Relaxed structures from a DFT study of gaseous Y(EtCp)2; name: bis(ethylcyclopentadienyl)yttrium

They can include metastable forms and fragments. An ion may have rearranged or come apart. Learned potentials proposed many of the starting structures.

The neutral form of Y(EtCp)2 (14 C, 18 H and 1 Y atoms, doublet), relaxed in ωB97X-D3(BJ):
33
pbc="F F F"
Y -1.39 1.051 0.044
C -0.688 1.349 2.541
C 0.427 0.739 1.908
C 1.015 -0.619 2.214
C 0.03 -1.609 2.834
C 0.954 1.683 0.987
C 0.181 2.871 1.062
C -0.838 2.662 2.021
H -1.31 0.898 3.315
H 1.444 -1.042 1.29
H 1.869 -0.482 2.901
H -0.849 -1.762 2.185
H 0.506 -2.589 2.997
H -0.336 -1.253 3.809
H 1.828 1.527 0.353
H 0.351 3.783 0.49
H -1.599 3.385 2.318
C -0.773 -1.307 -0.894
C -0.125 -0.382 -1.754
C 1.36 -0.268 -1.985
C 1.836 -1.161 -3.136
C -1.14 0.325 -2.452
C -2.402 -0.167 -2.03
C -2.176 -1.179 -1.066
H -0.269 -2.019 -0.238
H 1.898 -0.541 -1.062
H 1.623 0.782 -2.199
H 1.33 -0.89 -4.076
H 1.606 -2.219 -2.93
H 2.923 -1.069 -3.292
H -0.969 1.095 -3.207
H -3.375 0.171 -2.389
H -2.942 -1.765 -0.555

The cation of Y(EtCp)2 (14 C, 18 H and 1 Y atoms, charge +1, singlet), relaxed in ωB97X-D3(BJ):
33
pbc="F F F"
Y -0.101 0.042 0.015
C -0.999 0.679 2.28
C 0.39 0.428 2.449
C 0.989 -0.866 2.946
C 1.073 -1.871 1.786
C 1.096 1.45 1.761
C 0.145 2.337 1.18
C -1.148 1.86 1.5
H -1.812 0.078 2.693
H 1.993 -0.693 3.36
H 0.373 -1.289 3.754
H 1.747 -1.515 0.975
H 1.49 -2.844 2.085
H 0.07 -2.114 1.369
H 2.184 1.553 1.714
H 0.37 3.253 0.631
H -2.091 2.338 1.233
C -0.725 -1.608 -1.815
C -0.638 -0.322 -2.412
C 0.554 0.211 -3.17
C 1.603 0.734 -2.175
C -1.697 0.467 -1.887
C -2.442 -0.335 -0.977
C -1.843 -1.615 -0.933
H -0.064 -2.453 -2.022
H 0.248 1.027 -3.842
H 0.998 -0.576 -3.797
H 1.996 -0.077 -1.521
H 1.211 1.569 -1.553
H 2.494 1.151 -2.665
H -1.914 1.504 -2.153
H -3.342 -0.03 -0.442
H -2.21 -2.473 -0.365

The anion of Y(EtCp)2 (14 C, 18 H and 1 Y atoms, charge -1, singlet), relaxed in ωB97X-D3(BJ):
33
pbc="F F F"
Y -1.461 1.116 0.018
C -0.66 1.37 2.544
C 0.421 0.727 1.889
C 0.982 -0.643 2.189
C -0.012 -1.603 2.842
C 0.96 1.655 0.959
C 0.23 2.87 1.05
C -0.776 2.688 2.03
H -1.303 0.928 3.306
H 1.368 -1.085 1.256
H 1.861 -0.531 2.851
H -0.915 -1.717 2.222
H 0.436 -2.6 2.992
H -0.336 -1.231 3.827
H 1.81 1.468 0.3
H 0.409 3.773 0.467
H -1.538 3.415 2.311
C -0.764 -1.308 -0.852
C -0.125 -0.396 -1.732
C 1.359 -0.258 -1.956
C 1.857 -1.101 -3.137
C -1.142 0.267 -2.472
C -2.398 -0.242 -2.048
C -2.165 -1.215 -1.049
H -0.257 -1.979 -0.157
H 1.899 -0.557 -1.043
H 1.609 0.803 -2.131
H 1.349 -0.803 -4.069
H 1.642 -2.169 -2.971
H 2.944 -0.986 -3.288
H -0.978 1.02 -3.244
H -3.375 0.096 -2.396
H -2.928 -1.773 -0.505
